Relaxed structures: P42/mnm CoGa3(111) on P-3m1 TiS2(0001)

1 cell of CoGa3(111) on 7 of TiS2(0001), with [1-10] along [5-4-10]; the film is strained by +3.6% and +1.5% in the plane and −1.3% along its normal. The learned potential PET-MAD placed the film on the substrate, for up to three pairs of terminations. DFT then relaxed up to 6 Å on each side of the interface, with the rest of the substrate held and the rest of the film rigid, and the same atoms of each slab alone.

The interface (16 Co, 48 Ga, 56 S and 28 Ti atoms), relaxed in r2SCAN+rVV10:
148
Lattice="-1.7061 8.8651 0 -6.8243 -5.9101 0 0 0 50.4" pbc="T T F"
S -6.826 -1.976 7.437
S -3.414 -1.976 7.437
S -5.12 0.979 7.437
S -1.708 0.979 7.437
S -6.826 3.934 7.437
S -3.414 3.934 7.437
S -1.708 6.889 7.437
Ti -5.123 -2.968 8.848
Ti -6.829 -0.013 8.848
Ti -3.417 -0.013 8.848
Ti -5.123 2.942 8.848
Ti -1.711 2.942 8.848
Ti -3.417 5.897 8.848
Ti -1.711 8.852 8.848
S -6.826 -3.945 10.252
S -5.12 -0.99 10.252
S -1.708 -0.99 10.252
S -6.826 1.965 10.252
S -3.414 1.965 10.252
S -5.12 4.92 10.252
S -1.708 4.92 10.252
S -6.824 -1.97 13.162
S -3.412 -1.97 13.162
S -5.118 0.985 13.162
S -1.706 0.985 13.162
S -6.824 3.94 13.162
S -3.412 3.94 13.162
S -1.706 6.895 13.162
Ti -5.118 -2.955 14.569
Ti -6.824 0 14.569
Ti -3.412 0 14.569
Ti 0 0 14.569
Ti -5.118 2.955 14.569
Ti -1.706 2.955 14.569
Ti -3.412 5.91 14.569
S -6.824 -3.94 15.976
S -5.118 -0.985 15.976
S -1.706 -0.985 15.976
S -6.824 1.97 15.976
S -3.412 1.97 15.976
S -5.118 4.925 15.976
S -1.706 4.925 15.976
S -6.824 -1.97 18.886
S -3.412 -1.97 18.886
S -5.118 0.985 18.886
S -1.706 0.985 18.886
S -6.824 3.94 18.886
S -3.412 3.94 18.886
S -1.706 6.895 18.886
Ti -5.118 -2.955 20.293
Ti -6.824 0 20.293
Ti -3.412 0 20.293
Ti 0 0 20.293
Ti -5.118 2.955 20.293
Ti -1.706 2.955 20.293
Ti -3.412 5.91 20.293
S -6.824 -3.94 21.7
S -5.118 -0.985 21.7
S -1.706 -0.985 21.7
S -6.824 1.97 21.7
S -3.412 1.97 21.7
S -5.118 4.925 21.7
S -1.706 4.925 21.7
S -6.827 -2.025 24.538
S -3.456 -1.932 24.616
S -5.129 1.009 24.609
S -1.746 0.989 24.567
S -6.804 3.893 24.649
S -3.4 3.982 24.595
S -1.692 6.914 24.566
Ti -6.797 -0.137 25.82
Ti -0.126 0.018 25.924
Ti -3.424 6.042 25.942
Ti -5.095 -3.024 25.953
Ti -4.946 2.943 26.024
Ti -1.792 2.924 25.96
Ti -3.432 0.097 26.057
S -6.884 -3.94 27.434
S -1.724 4.933 27.435
S -5.162 -0.976 27.482
S -1.726 -0.969 27.464
S -6.842 1.977 27.48
S -5.051 4.977 27.452
S -3.337 1.999 27.617
Ga -6.723 3.962 28.7
Ga -6.941 0.006 28.882
Ga -2.656 -0.567 29.78
Co -2.996 1.941 29.92
Ga -0.663 1.466 29.962
Ga -4.495 3.861 30.404
Ga -1.778 3.959 30.382
Ga -4.999 0.994 30.638
Ga -5.471 -2.074 30.745
Co -3.155 -2.644 30.833
Co -5.247 -4.479 30.852
Co -7.021 -0.258 31.156
Ga -2.604 6.349 31.389
Ga -7.37 2.181 31.496
Ga -2.746 1.7 32.257
Ga -3.348 -1.129 32.481
Ga -6.674 -4.058 32.554
Ga -5.576 4.96 32.675
Ga -0.948 4.397 33.18
Ga -5.723 0.25 33.253
Co -8.089 0.919 33.518
Ga -1.094 -0.275 33.968
Ga -3.277 5.683 34.121
Co -3.487 0.369 34.222
Co -1.384 2.227 34.198
Ga -6.683 2.756 34.176
Ga -3.753 2.809 34.513
Co -5.262 4.565 34.905
Ga -5.967 -3.629 35.124
Ga -3.937 -1.836 35.101
Ga -7.798 0.577 35.826
Ga -4.935 0.738 36.001
Ga -1.523 3.697 35.999
Ga -2.073 0.911 36.17
Ga -5.945 3.315 36.89
Ga -3.91 5.098 36.877
Co -4.607 -3.083 37.091
Ga -6.116 -1.323 37.541
Ga -6.603 -4.223 37.767
Ga -3.181 -1.274 37.778
Co -6.38 1.113 37.759
Co -1.675 5.18 37.752
Ga -1.937 7.641 38.049
Co -1.769 0.525 38.464
Ga -4.164 1.179 38.782
Ga -2.071 3.006 38.779
Ga -4.323 -3.429 39.366
Ga -6.485 2.611 39.524
Ga -3.155 5.508 39.493
Ga -7.138 -0.175 39.699
Ga -0.375 1.055 40.383
Ga -2.471 -0.772 40.492
Co -2.796 1.746 40.719
Co -4.617 5.902 41.186
Ga -4.301 3.529 41.296
Co -6.661 4.116 41.26
Ga -4.723 0.541 41.613
Ga -1.312 3.487 41.637
Ga -5.185 -2.219 41.763
Co -6.878 -0.437 41.912
Ga -7.044 1.922 42.136
Ga -2.409 6.059 42.071
Ga -2.079 0.865 42.803
Ga -6.455 -4.484 43.007

The strained slab of P42/mnm CoGa3(111) alone (16 Co and 48 Ga atoms), relaxed in r2SCAN+rVV10:
64
Lattice="-1.7061 8.8651 0 -6.8243 -5.9101 0 0 0 28" pbc="T T F"
Ga -6.775 2.979 6.961
Ga -7.865 0.731 7.208
Ga -2.786 -0.472 7.899
Ga -0.659 1.419 7.853
Co -2.951 1.949 8.115
Ga -4.457 3.928 8.236
Ga -5.123 1.037 8.329
Ga -1.698 3.922 8.394
Co -5.272 -4.406 8.731
Ga -5.491 -1.985 8.671
Co -3.191 -2.618 8.833
Co -7.063 -0.245 9.23
Ga -2.661 6.355 9.482
Ga -7.354 2.268 9.642
Ga -2.771 1.654 10.322
Ga -6.74 -3.962 10.449
Ga -3.411 -1.123 10.504
Ga -5.594 4.896 10.63
Ga -5.689 0.323 11.188
Ga -0.947 4.415 11.222
Co -8.103 0.942 11.543
Ga -1.077 -0.238 11.982
Co -1.365 2.224 12.229
Ga -6.677 2.76 12.229
Ga -3.288 5.713 12.164
Co -3.482 0.363 12.261
Ga -3.735 2.807 12.569
Co -5.26 4.566 12.92
Ga -5.965 -3.628 13.139
Ga -3.934 -1.835 13.116
Ga -7.796 0.578 13.841
Ga -4.932 0.739 14.016
Ga -1.52 3.698 14.014
Ga -2.071 0.912 14.185
Ga -5.943 3.316 14.905
Ga -3.907 5.099 14.892
Co -4.605 -3.082 15.106
Ga -6.113 -1.322 15.556
Ga -6.6 -4.222 15.782
Ga -3.179 -1.273 15.793
Co -6.377 1.113 15.774
Co -1.672 5.181 15.767
Ga -1.934 7.642 16.064
Co -1.766 0.526 16.478
Ga -4.162 1.179 16.797
Ga -2.068 3.006 16.794
Ga -4.321 -3.428 17.381
Ga -6.482 2.612 17.539
Ga -3.152 5.509 17.508
Ga -7.135 -0.174 17.714
Ga -0.372 1.056 18.398
Ga -2.469 -0.772 18.507
Co -2.794 1.747 18.734
Co -4.614 5.903 19.201
Ga -4.298 3.53 19.311
Co -6.659 4.117 19.274
Ga -4.721 0.542 19.628
Ga -1.31 3.488 19.652
Ga -5.182 -2.218 19.778
Co -6.876 -0.436 19.927
Ga -2.407 6.06 20.086
Ga -7.041 1.922 20.151
Ga -2.076 0.865 20.818
Ga -6.452 -4.483 21.022

The interface (16 Co, 48 Ga, 56 S and 28 Ti atoms), relaxed in r2SCAN+rVV10:
148
Lattice="-1.7061 8.8651 0 -6.8243 -5.9101 0 0 0 50.4" pbc="T T F"
S -6.826 -1.976 7.415
S -3.414 -1.976 7.415
S -5.12 0.979 7.415
S -1.708 0.979 7.415
S -6.826 3.934 7.415
S -3.414 3.934 7.415
S -1.708 6.889 7.415
Ti -5.123 -2.968 8.826
Ti -6.829 -0.013 8.826
Ti -3.417 -0.013 8.826
Ti -5.123 2.942 8.826
Ti -1.711 2.942 8.826
Ti -3.417 5.897 8.826
Ti -1.711 8.852 8.826
S -6.826 -3.945 10.231
S -5.12 -0.99 10.231
S -1.708 -0.99 10.231
S -6.826 1.965 10.231
S -3.414 1.965 10.231
S -5.12 4.92 10.231
S -1.708 4.92 10.231
S -6.824 -1.97 13.141
S -3.412 -1.97 13.141
S -5.118 0.985 13.141
S -1.706 0.985 13.141
S -6.824 3.94 13.141
S -3.412 3.94 13.141
S -1.706 6.895 13.141
Ti -5.118 -2.955 14.547
Ti -6.824 0 14.547
Ti -3.412 0 14.547
Ti 0 0 14.547
Ti -5.118 2.955 14.547
Ti -1.706 2.955 14.547
Ti -3.412 5.91 14.547
S -6.824 -3.94 15.954
S -5.118 -0.985 15.954
S -1.706 -0.985 15.954
S -6.824 1.97 15.954
S -3.412 1.97 15.954
S -5.118 4.925 15.954
S -1.706 4.925 15.954
S -6.824 -1.97 18.865
S -3.412 -1.97 18.865
S -5.118 0.985 18.865
S -1.706 0.985 18.865
S -6.824 3.94 18.865
S -3.412 3.94 18.865
S -1.706 6.895 18.865
Ti -5.118 -2.955 20.271
Ti -6.824 0 20.271
Ti -3.412 0 20.271
Ti 0 0 20.271
Ti -5.118 2.955 20.271
Ti -1.706 2.955 20.271
Ti -3.412 5.91 20.271
S -6.824 -3.94 21.678
S -5.118 -0.985 21.678
S -1.706 -0.985 21.678
S -6.824 1.97 21.678
S -3.412 1.97 21.678
S -5.118 4.925 21.678
S -1.706 4.925 21.678
S -5.109 0.962 24.525
S -1.681 0.974 24.521
S -3.412 3.944 24.539
S -6.774 -1.965 24.595
S -3.409 -2.027 24.57
S -6.847 3.964 24.582
S -1.685 6.873 24.601
Ti -3.401 -0.03 25.869
Ti -5.134 2.946 25.884
Ti -1.691 2.947 25.867
Ti -1.707 8.839 25.945
Ti -5.089 -2.949 26.005
Ti -6.766 0.021 25.982
Ti -3.393 5.886 25.979
S -3.419 1.96 27.345
S -6.87 -3.947 27.429
S -5.04 -0.967 27.428
S -1.721 -0.976 27.395
S -6.791 1.982 27.416
S -5.084 4.862 27.41
S -1.663 4.891 27.402
Ga -1.213 0.931 29.41
Co -3.4 1.982 29.528
Ga -1.872 3.797 29.556
Ga -3.803 -0.455 29.711
Ga -4.603 4.201 29.746
Ga -5.816 1.575 29.815
Ga -3.03 6.707 30.266
Co -7.582 -0.174 30.378
Co -8.078 2.457 30.366
Ga -5.273 -4.383 30.921
Co -3.583 -2.595 30.897
Ga -5.857 -1.695 30.948
Ga -3.116 2.041 31.805
Ga -0.966 0.096 32.015
Ga -1.838 4.69 32.061
Ga -7.271 1.255 32.19
Ga -4.566 4.941 32.734
Ga -3.365 -1.181 32.762
Co -5.149 -2.941 33.07
Ga -0.6 2.53 33.485
Ga -6.019 -0.824 33.705
Co -2.341 0.772 33.742
Co -2.875 3.529 33.749
Ga -6.876 3.633 33.708
Ga -4.56 1.774 34.09
Co -6.831 1.326 34.448
Ga -1.846 5.542 34.637
Ga -2.332 8.207 34.66
Ga -4.667 -2.83 35.362
Ga -3.372 -0.298 35.535
Ga -4.222 4.137 35.537
Ga -2.081 2.231 35.706
Ga -6.114 0.077 36.413
Ga -6.61 2.737 36.426
Co -1.602 6.937 36.627
Ga -3.876 6.487 37.077
Co -4.433 -1.375 37.312
Ga -0.756 0.207 37.307
Ga -1.614 4.638 37.305
Co -5.622 4.741 37.304
Ga -6.179 -3.116 37.535
Co -1.625 2.341 37.994
Ga -3.392 0.591 38.314
Ga -3.915 3.314 38.321
Ga -8.006 1.107 38.912
Ga -6.647 3.613 39.043
Ga -5.796 -0.706 39.056
Ga -3.743 -2.675 39.233
Ga -0.862 1.065 39.951
Ga -1.385 3.803 39.953
Co -3.16 2.044 40.276
Co -7.194 -0.11 40.79
Ga -5.453 1.606 40.791
Co -7.705 2.549 40.79
Ga -3.147 -0.221 41.149
Ga -3.983 4.153 41.155
Ga -2.721 6.723 41.197
Co -3.353 -2.589 41.441
Ga -4.993 -4.307 41.649
Ga -5.51 -1.6 41.664
Ga -1.984 2.271 42.375
Ga -0.48 0.307 42.701
Ga -1.312 4.65 42.707
Ga -7.398 1.228 43.028

The strained slab of P42/mnm CoGa3(111) alone (16 Co and 48 Ga atoms), relaxed in r2SCAN+rVV10:
64
Lattice="-1.7061 8.8651 0 -6.8243 -5.9101 0 0 0 26.88" pbc="T T F"
Ga -1.25 0.907 6.616
Ga -1.816 3.758 6.615
Co -3.383 1.964 6.839
Ga -5.825 1.512 6.926
Ga -3.663 -0.403 7.073
Ga -4.515 4.069 7.092
Ga -3 6.642 7.342
Co -7.588 -0.208 7.512
Co -8.104 2.431 7.512
Ga -5.295 -4.406 8.038
Co -3.559 -2.653 8.041
Ga -5.83 -1.698 8.044
Ga -3.051 2.039 9.032
Ga -1.009 0.063 9.175
Ga -1.861 4.612 9.18
Ga -7.275 1.227 9.336
Ga -4.551 4.927 9.935
Ga -3.36 -1.222 9.952
Co -5.135 -2.96 10.238
Ga -0.576 2.507 10.685
Ga -6.014 -0.838 10.852
Ga -6.868 3.604 10.851
Co -2.323 0.752 10.963
Co -2.846 3.511 10.968
Ga -4.551 1.756 11.271
Co -6.833 1.306 11.611
Ga -1.837 5.518 11.82
Ga -2.323 8.183 11.844
Ga -4.658 -2.854 12.546
Ga -3.363 -0.322 12.719
Ga -4.213 4.113 12.721
Ga -2.072 2.207 12.89
Ga -6.105 0.053 13.596
Ga -6.601 2.713 13.609
Co -1.593 6.913 13.811
Ga -3.867 6.463 14.261
Co -4.424 -1.399 14.496
Ga -0.747 0.183 14.491
Ga -1.605 4.614 14.489
Co -5.613 4.717 14.487
Ga -6.17 -3.14 14.719
Co -1.616 2.317 15.178
Ga -3.383 0.567 15.498
Ga -3.906 3.29 15.505
Ga -7.997 1.084 16.095
Ga -5.787 -0.73 16.24
Ga -6.638 3.589 16.227
Ga -3.734 -2.699 16.417
Ga -0.853 1.041 17.135
Ga -1.376 3.779 17.137
Co -3.152 2.02 17.46
Co -7.185 -0.134 17.974
Ga -5.444 1.582 17.974
Co -7.696 2.525 17.974
Ga -3.138 -0.245 18.333
Ga -3.974 4.129 18.338
Ga -2.712 6.699 18.38
Co -3.344 -2.613 18.625
Ga -5.501 -1.624 18.847
Ga -6.691 4.534 18.833
Ga -1.975 2.247 19.559
Ga -0.471 0.283 19.885
Ga -1.303 4.626 19.891
Ga -7.389 1.204 20.211

The interface (16 Co, 48 Ga, 56 S and 28 Ti atoms), relaxed in r2SCAN+rVV10:
148
Lattice="-1.7061 8.8651 0 -6.8243 -5.9101 0 0 0 50.4" pbc="T T F"
S -6.826 -1.976 7.599
S -3.414 -1.976 7.599
S -5.12 0.979 7.599
S -1.708 0.979 7.599
S -6.826 3.934 7.599
S -3.414 3.934 7.599
S -1.708 6.889 7.599
Ti -5.123 -2.968 9.01
Ti -6.829 -0.013 9.01
Ti -3.417 -0.013 9.01
Ti -5.123 2.942 9.01
Ti -1.711 2.942 9.01
Ti -3.417 5.897 9.01
Ti -1.711 8.852 9.01
S -6.826 -3.945 10.414
S -5.12 -0.99 10.414
S -1.708 -0.99 10.414
S -6.826 1.965 10.414
S -3.414 1.965 10.414
S -5.12 4.92 10.414
S -1.708 4.92 10.414
S -6.824 -1.97 13.324
S -3.412 -1.97 13.324
S -5.118 0.985 13.324
S -1.706 0.985 13.324
S -6.824 3.94 13.324
S -3.412 3.94 13.324
S -1.706 6.895 13.324
Ti -5.118 -2.955 14.731
Ti -6.824 0 14.731
Ti -3.412 0 14.731
Ti 0 0 14.731
Ti -5.118 2.955 14.731
Ti -1.706 2.955 14.731
Ti -3.412 5.91 14.731
S -6.824 -3.94 16.138
S -5.118 -0.985 16.138
S -1.706 -0.985 16.138
S -6.824 1.97 16.138
S -3.412 1.97 16.138
S -5.118 4.925 16.138
S -1.706 4.925 16.138
S -6.824 -1.97 19.048
S -3.412 -1.97 19.048
S -5.118 0.985 19.048
S -1.706 0.985 19.048
S -6.824 3.94 19.048
S -3.412 3.94 19.048
S -1.706 6.895 19.048
Ti -5.118 -2.955 20.455
Ti -6.824 0 20.455
Ti -3.412 0 20.455
Ti 0 0 20.455
Ti -5.118 2.955 20.455
Ti -1.706 2.955 20.455
Ti -3.412 5.91 20.455
S -6.824 -3.94 21.862
S -5.118 -0.985 21.862
S -1.706 -0.985 21.862
S -6.824 1.97 21.862
S -3.412 1.97 21.862
S -5.118 4.925 21.862
S -1.706 4.925 21.862
S -3.39 -1.957 24.74
S -1.671 1.04 24.704
S -6.78 3.921 24.729
S -1.727 6.902 24.747
S -6.807 -1.945 24.76
S -5.151 1.013 24.776
S -3.418 3.931 24.762
Ti -3.375 0.096 26.033
Ti -6.801 -5.852 26.081
Ti -5.078 -3.007 26.058
Ti -6.939 0.007 26.124
Ti -3.421 5.853 26.146
Ti -5.074 2.947 26.212
Ti -1.703 3.014 26.166
S -5.07 -0.964 27.533
S -1.715 -0.946 27.491
S -6.787 -3.925 27.578
S -3.373 1.947 27.627
S -6.842 1.95 27.604
S -5.14 4.934 27.648
S -1.714 4.932 27.625
Ga -5.228 -3.98 29.568
Ga -4.434 -1.192 29.668
Ga -1.396 -0.555 29.758
Ga -7.447 2.462 29.857
Ga -2.751 1.704 30.339
Ga -0.664 3.427 30.69
Co -2.923 4.04 30.889
Ga -4.418 5.846 31.112
Ga -1.616 6.023 31.129
Ga -5.031 3.004 31.223
Co -5.229 -2.473 31.433
Co -3.066 -0.541 31.423
Ga -5.46 0.022 31.813
Co -6.952 1.786 32.115
Ga -5.552 -4.632 32.411
Ga -0.856 -0.532 32.454
Ga -2.6 3.701 33.092
Ga -3.211 0.998 33.158
Ga -6.601 -2.073 33.281
Ga -3.763 -1.9 33.373
Ga -7.679 0.473 34.027
Ga -5.566 2.307 34.053
Co -7.976 2.948 34.361
Ga -0.983 1.759 34.775
Ga -4.862 -4.087 35.03
Ga -1.454 -1.128 35.028
Co -3.368 2.394 35.026
Co -1.246 4.217 35.035
Ga -3.627 4.858 35.258
Co -3.45 -2.269 35.71
Ga -5.835 -1.541 35.906
Ga -3.77 0.213 35.929
Ga -7.672 2.626 36.632
Ga -4.832 2.771 36.804
Ga -1.415 5.725 36.806
Ga -1.996 2.917 36.975
Ga -4.172 -3.532 37.682
Ga -2.116 -1.772 37.695
Co -4.505 -1.055 37.896
Ga -6.019 0.694 38.297
Ga -6.497 -2.216 38.621
Ga -3.073 0.742 38.637
Co -6.282 3.135 38.557
Co -1.576 7.218 38.552
Ga -6.974 -5.105 38.855
Co -1.662 2.556 39.27
Ga -4.063 3.212 39.569
Ga -1.958 5.028 39.573
Ga -4.225 -1.385 40.161
Ga -6.424 4.652 40.305
Ga -3.064 7.566 40.299
Ga -7.009 1.83 40.492
Ga -7.149 -2.784 41.424
Ga -2.417 1.314 41.434
Co -2.712 3.77 41.485
Co -4.85 -2.699 41.999
Co -2.831 -0.952 41.996
Ga -4.225 5.518 42.117
Ga -4.627 2.583 42.397
Ga -1.263 5.492 42.396
Ga -5.194 -0.261 42.538
Co -6.798 1.593 42.708
Ga -6.987 3.993 42.867
Ga -2.323 8.038 42.854

The strained slab of P42/mnm CoGa3(111) alone (16 Co and 48 Ga atoms), relaxed in r2SCAN+rVV10:
64
Lattice="-1.7061 8.8651 0 -6.8243 -5.9101 0 0 0 26.88" pbc="T T F"
Ga -4.038 -1.558 6.755
Ga -5.051 -3.858 6.929
Ga -1.617 -0.897 6.935
Ga -7.83 2.819 7.265
Ga -7.379 -2.558 8.026
Ga -2.565 1.607 8.043
Co -2.846 3.963 8.241
Ga -4.99 2.95 8.452
Ga -1.532 5.929 8.47
Ga -4.371 5.739 8.592
Co -5.129 -2.397 8.85
Co -3.071 -0.592 8.849
Ga -5.437 0.029 8.871
Co -6.967 1.816 9.309
Ga -5.53 -4.585 9.729
Ga -0.842 -0.499 9.725
Ga -2.594 3.671 10.446
Ga -6.586 -1.983 10.609
Ga -3.289 0.922 10.594
Ga -3.743 -1.904 10.761
Ga -5.584 2.32 11.345
Ga -7.638 0.527 11.357
Co -7.971 2.976 11.671
Ga -0.962 1.795 12.095
Ga -4.852 -4.066 12.373
Ga -1.444 -1.108 12.37
Co -3.359 2.414 12.369
Co -1.237 4.237 12.378
Ga -3.617 4.879 12.601
Co -3.441 -2.249 13.053
Ga -5.825 -1.52 13.248
Ga -3.76 0.234 13.272
Ga -7.662 2.647 13.974
Ga -4.822 2.791 14.147
Ga -1.406 5.745 14.149
Ga -1.986 2.938 14.318
Ga -4.162 -3.511 15.025
Ga -2.106 -1.752 15.037
Co -4.495 -1.034 15.239
Ga -6.009 0.715 15.639
Co -6.273 3.156 15.899
Co -1.566 7.239 15.895
Ga -6.488 -2.195 15.964
Ga -3.063 0.762 15.98
Ga -6.964 -5.084 16.197
Co -1.653 2.577 16.613
Ga -4.053 3.233 16.912
Ga -1.948 5.049 16.916
Ga -4.215 -1.365 17.504
Ga -6.414 4.673 17.648
Ga -3.055 7.586 17.642
Ga -7 1.851 17.835
Ga -7.14 -2.763 18.766
Ga -2.408 1.335 18.777
Co -2.703 3.791 18.828
Co -4.84 -2.678 19.341
Co -2.821 -0.931 19.339
Ga -4.215 5.539 19.459
Ga -4.617 2.604 19.74
Ga -1.253 5.513 19.739
Ga -5.184 -0.24 19.881
Co -6.788 1.614 20.051
Ga -6.978 4.014 20.209
Ga -2.313 8.059 20.197
